Relaxed structures: Cmc21 MoP2(010) on R-3m BaTiF6(11-20)

6 cells of MoP2(010) on 3 of BaTiF6(11-20), with [001] along [1-10-1]; the film is strained by +0.7% and −4.0% in the plane and +0.9% along its normal. The learned potential PET-MAD placed the film on the substrate, for up to three pairs of terminations. DFT then relaxed up to 6 Å on each side of the interface, with the rest of the substrate held and the rest of the film rigid, and the same atoms of each slab alone.

The interface (15 Ba, 90 F, 36 Mo, 72 P and 15 Ti atoms), relaxed in r2SCAN+rVV10:
228
Lattice="4.8692 0 0 0.8387 18.7523 0 0 0 50.4" pbc="T T F"
F 0.608 2.34 7.324
F 2.914 3.907 7.316
F 4.134 8.591 7.324
F 1.57 10.158 7.316
F 2.791 14.842 7.324
F 5.096 16.408 7.316
F 2.629 1.442 8.522
Ti 1.765 3.125 8.51
F 0.899 4.808 8.528
F 1.285 7.693 8.522
Ti 0.422 9.376 8.51
F 4.425 11.058 8.528
F 4.811 13.944 8.522
Ti 3.948 15.627 8.51
F 3.081 17.309 8.528
Ba 0.002 0.001 8.726
Ba 3.528 6.252 8.726
Ba 2.184 12.502 8.726
F 0.617 2.492 9.891
F 2.919 3.761 9.885
F 4.143 8.743 9.891
F 1.575 10.012 9.885
F 2.799 14.994 9.891
F 5.101 16.262 9.885
F 3.629 0.617 11.029
F 4.763 5.633 11.031
F 2.286 6.868 11.029
F 3.419 11.883 11.031
F 0.942 13.119 11.029
F 2.075 18.134 11.031
Ti 2.435 0 12.319
F 1.689 1.719 12.319
Ba 4.198 3.125 12.319
F 1.836 4.532 12.319
Ti 1.091 6.251 12.319
F 5.215 7.97 12.319
Ba 2.854 9.376 12.319
F 0.493 10.782 12.319
Ti 4.617 12.501 12.319
F 3.871 14.22 12.319
Ba 1.511 15.627 12.319
F 4.019 17.033 12.319
F 3.641 0.618 13.612
F 4.754 5.633 13.612
F 2.297 6.869 13.612
F 3.411 11.883 13.612
F 0.954 13.12 13.612
F 2.067 18.134 13.612
F 0.557 2.507 14.698
F 2.969 3.744 14.698
F 4.082 8.758 14.698
F 1.626 9.994 14.698
F 2.739 15.009 14.698
F 5.151 16.245 14.698
Ba 0 0 15.992
F 2.508 1.406 15.992
Ti 1.763 3.125 15.992
F 1.017 4.844 15.992
Ba 3.526 6.251 15.992
F 1.165 7.657 15.992
Ti 0.419 9.376 15.992
F 4.543 11.095 15.992
Ba 2.182 12.501 15.992
F 4.691 13.908 15.992
Ti 3.945 15.627 15.992
F 3.2 17.346 15.992
F 0.557 2.507 17.285
F 2.969 3.744 17.285
F 4.082 8.758 17.285
F 1.626 9.994 17.285
F 2.739 15.009 17.285
F 5.151 16.245 17.285
F 3.641 0.618 18.371
F 4.754 5.633 18.371
F 2.297 6.869 18.371
F 3.411 11.883 18.371
F 0.954 13.12 18.371
F 2.067 18.134 18.371
Ti 2.434 0.003 19.648
F 1.839 4.538 19.611
Ti 1.097 6.243 19.64
Ti 4.609 12.514 19.641
F 3.868 14.22 19.605
F 1.69 1.713 19.672
Ba 4.197 3.123 19.708
F 5.212 7.95 19.67
Ba 2.852 9.38 19.718
F 0.493 10.806 19.67
Ba 1.512 15.632 19.706
F 4.019 17.045 19.683
F 2.305 6.858 20.941
F 3.4 11.903 20.942
F 2.062 18.148 20.946
F 3.635 0.613 20.953
F 4.796 5.603 20.967
F 0.907 13.158 20.97
F 2.817 3.761 21.982
F 2.908 14.993 21.979
F 0.539 2.5 22.13
F 4.127 8.734 22.086
F 1.562 10.035 22.079
F 5.194 16.246 22.14
Ba 3.531 6.249 23.243
Ba 0.01 0.004 23.264
Ba 2.171 12.518 23.254
F 2.61 1.437 23.388
Ti 1.77 3.128 23.431
F 1.322 7.73 23.414
Ti 5.285 9.383 23.44
F 4.371 11.033 23.427
Ti 3.945 15.634 23.429
F 3.118 17.33 23.361
F 0.943 4.824 23.519
F 4.768 13.937 23.539
F 3.091 3.878 24.472
F 2.626 14.897 24.477
F 1.531 10.222 24.638
F 0.672 2.364 24.699
F 4.176 8.546 24.653
F 5.024 16.406 24.713
P 2.48 0.077 27.166
P 2.615 3.202 27.214
P 2.768 6.33 27.164
P 2.901 9.445 27.199
P 3.033 12.583 27.159
P 3.174 15.729 27.211
Mo 3.912 1.595 28.521
Mo 4.054 4.714 28.521
Mo 4.197 7.846 28.519
Mo 4.329 10.966 28.511
Mo 4.466 14.102 28.511
Mo 4.615 17.221 28.525
P 0.898 0.018 28.674
P 1.029 3.134 28.696
P 1.18 6.264 28.668
P 1.315 9.393 28.687
P 1.45 12.518 28.667
P 1.587 15.639 28.692
P 3.343 0.016 30.326
P 3.48 3.144 30.329
P 3.624 6.269 30.322
P 3.76 9.397 30.323
P 3.901 12.519 30.318
P 4.038 15.646 30.326
Mo 1.521 1.59 30.547
Mo 1.661 4.72 30.542
Mo 1.802 7.843 30.541
Mo 1.938 10.971 30.54
Mo 2.078 14.092 30.543
Mo 2.219 17.221 30.544
P 0.007 0.069 31.807
P 0.146 3.196 31.806
P 0.287 6.322 31.804
P 0.425 9.446 31.802
P 0.563 12.571 31.801
P 0.704 15.696 31.804
P 2.493 1.617 32.857
P 2.633 4.742 32.857
P 2.772 7.868 32.857
P 2.912 10.993 32.857
P 3.052 14.119 32.857
P 3.192 17.244 32.857
Mo 3.88 0.043 34.094
Mo 4.019 3.168 34.094
Mo 4.159 6.293 34.094
Mo 4.299 9.419 34.094
Mo 4.439 12.544 34.094
Mo 4.579 15.67 34.094
P 0.956 1.599 34.351
P 1.096 4.724 34.351
P 1.236 7.85 34.351
P 1.376 10.975 34.351
P 1.516 14.101 34.351
P 1.655 17.226 34.351
P 3.393 1.598 35.93
P 3.533 4.724 35.93
P 3.672 7.849 35.93
P 3.812 10.974 35.93
P 3.952 14.1 35.93
P 4.092 17.225 35.93
Mo 1.446 0.041 36.187
Mo 1.586 3.166 36.187
Mo 1.726 6.292 36.187
Mo 1.865 9.417 36.187
Mo 2.005 12.543 36.187
Mo 2.145 15.668 36.187
P 4.928 1.619 37.423
P 5.067 4.745 37.423
P 5.207 7.87 37.423
P 5.347 10.995 37.423
P 5.487 14.121 37.423
P 5.627 17.246 37.423
P 2.446 0.065 38.477
P 2.586 3.191 38.477
P 2.726 6.316 38.477
P 2.866 9.441 38.477
P 3.005 12.567 38.477
P 3.145 15.692 38.477
Mo 3.949 1.591 39.721
Mo 4.088 4.717 39.721
Mo 4.228 7.842 39.721
Mo 4.368 10.967 39.721
Mo 4.508 14.093 39.721
Mo 4.648 17.218 39.721
P 0.899 0.014 39.949
P 1.039 3.139 39.949
P 1.178 6.265 39.949
P 1.318 9.39 39.949
P 1.458 12.515 39.949
P 1.598 15.641 39.949
Mo 1.502 1.59 41.705
P 3.477 3.121 41.656
Mo 1.642 4.715 41.705
P 3.617 6.247 41.656
Mo 1.781 7.841 41.705
P 3.757 9.372 41.656
Mo 1.921 10.966 41.705
P 3.897 12.497 41.656
Mo 2.061 14.092 41.705
P 4.037 15.623 41.656
Mo 2.201 17.217 41.705
P 4.176 18.748 41.656
P 0.086 0.061 43.115
P 0.225 3.186 43.115
P 0.365 6.311 43.115
P 0.505 9.437 43.115
P 0.645 12.562 43.115
P 0.785 15.688 43.115

The strained slab of Cmc21 MoP2(010) alone (36 Mo and 72 P atoms), relaxed in r2SCAN+rVV10:
108
Lattice="4.8692 0 0 0.8387 18.7523 0 0 0 30.24" pbc="T T F"
P 2.467 0.095 7.154
P 2.607 3.22 7.154
P 2.746 6.346 7.154
P 2.886 9.471 7.154
P 3.026 12.596 7.154
P 3.166 15.722 7.154
Mo 3.896 1.609 8.501
Mo 4.036 4.734 8.501
Mo 4.176 7.86 8.501
Mo 4.316 10.985 8.501
Mo 4.455 14.11 8.501
Mo 4.595 17.236 8.501
P 0.884 0.03 8.66
P 1.024 3.155 8.66
P 1.163 6.281 8.66
P 1.303 9.406 8.659
P 1.443 12.532 8.659
P 1.583 15.657 8.659
P 3.329 0.032 10.307
P 3.468 3.157 10.307
P 3.608 6.283 10.307
P 3.748 9.408 10.307
P 3.888 12.534 10.307
P 4.027 15.659 10.307
Mo 1.511 1.608 10.522
Mo 1.651 4.734 10.522
Mo 1.79 7.859 10.522
Mo 1.93 10.984 10.522
Mo 2.07 14.11 10.522
Mo 2.21 17.235 10.522
P 4.864 0.085 11.784
P 5.004 3.211 11.784
P 5.144 6.336 11.784
P 5.283 9.461 11.784
P 5.423 12.587 11.784
P 5.563 15.712 11.784
P 2.481 1.632 12.837
P 2.62 4.757 12.837
P 2.76 7.883 12.837
P 2.9 11.008 12.837
P 3.04 14.133 12.837
P 3.18 17.259 12.837
Mo 3.867 0.058 14.075
Mo 4.007 3.183 14.075
Mo 4.147 6.308 14.075
Mo 4.287 9.434 14.075
Mo 4.426 12.559 14.075
Mo 4.566 15.684 14.075
P 0.944 1.614 14.331
P 1.084 4.739 14.331
P 1.224 7.865 14.331
P 1.363 10.99 14.331
P 1.503 14.116 14.331
P 1.643 17.241 14.331
P 3.38 1.613 15.911
P 3.52 4.739 15.911
P 3.66 7.864 15.911
P 3.8 10.989 15.911
P 3.939 14.115 15.911
P 4.079 17.24 15.911
Mo 1.434 0.056 16.167
Mo 1.574 3.181 16.167
Mo 1.713 6.307 16.167
Mo 1.853 9.432 16.167
Mo 1.993 12.557 16.167
Mo 2.133 15.683 16.167
P 4.915 1.634 17.404
P 5.055 4.76 17.404
P 5.195 7.885 17.404
P 5.335 11.01 17.404
P 5.475 14.136 17.404
P 5.614 17.261 17.404
P 2.434 0.08 18.457
P 2.574 3.205 18.457
P 2.714 6.331 18.457
P 2.853 9.456 18.457
P 2.993 12.582 18.457
P 3.133 15.707 18.457
Mo 3.936 1.606 19.702
Mo 4.076 4.731 19.702
Mo 4.216 7.857 19.702
Mo 4.356 10.982 19.702
Mo 4.496 14.108 19.702
Mo 4.635 17.233 19.702
P 0.887 0.029 19.929
P 1.026 3.154 19.929
P 1.166 6.28 19.929
P 1.306 9.405 19.929
P 1.446 12.53 19.929
P 1.585 15.656 19.929
P 3.325 0.011 21.637
P 3.465 3.136 21.637
P 3.605 6.261 21.637
P 3.745 9.387 21.637
P 3.884 12.512 21.637
P 4.024 15.638 21.637
Mo 1.489 1.605 21.685
Mo 1.629 4.73 21.685
Mo 1.769 7.856 21.685
Mo 1.909 10.981 21.685
Mo 2.049 14.107 21.685
Mo 2.188 17.232 21.685
P 0.073 0.076 23.095
P 0.213 3.201 23.095
P 0.353 6.326 23.095
P 0.493 9.452 23.095
P 0.632 12.577 23.095
P 0.772 15.703 23.095
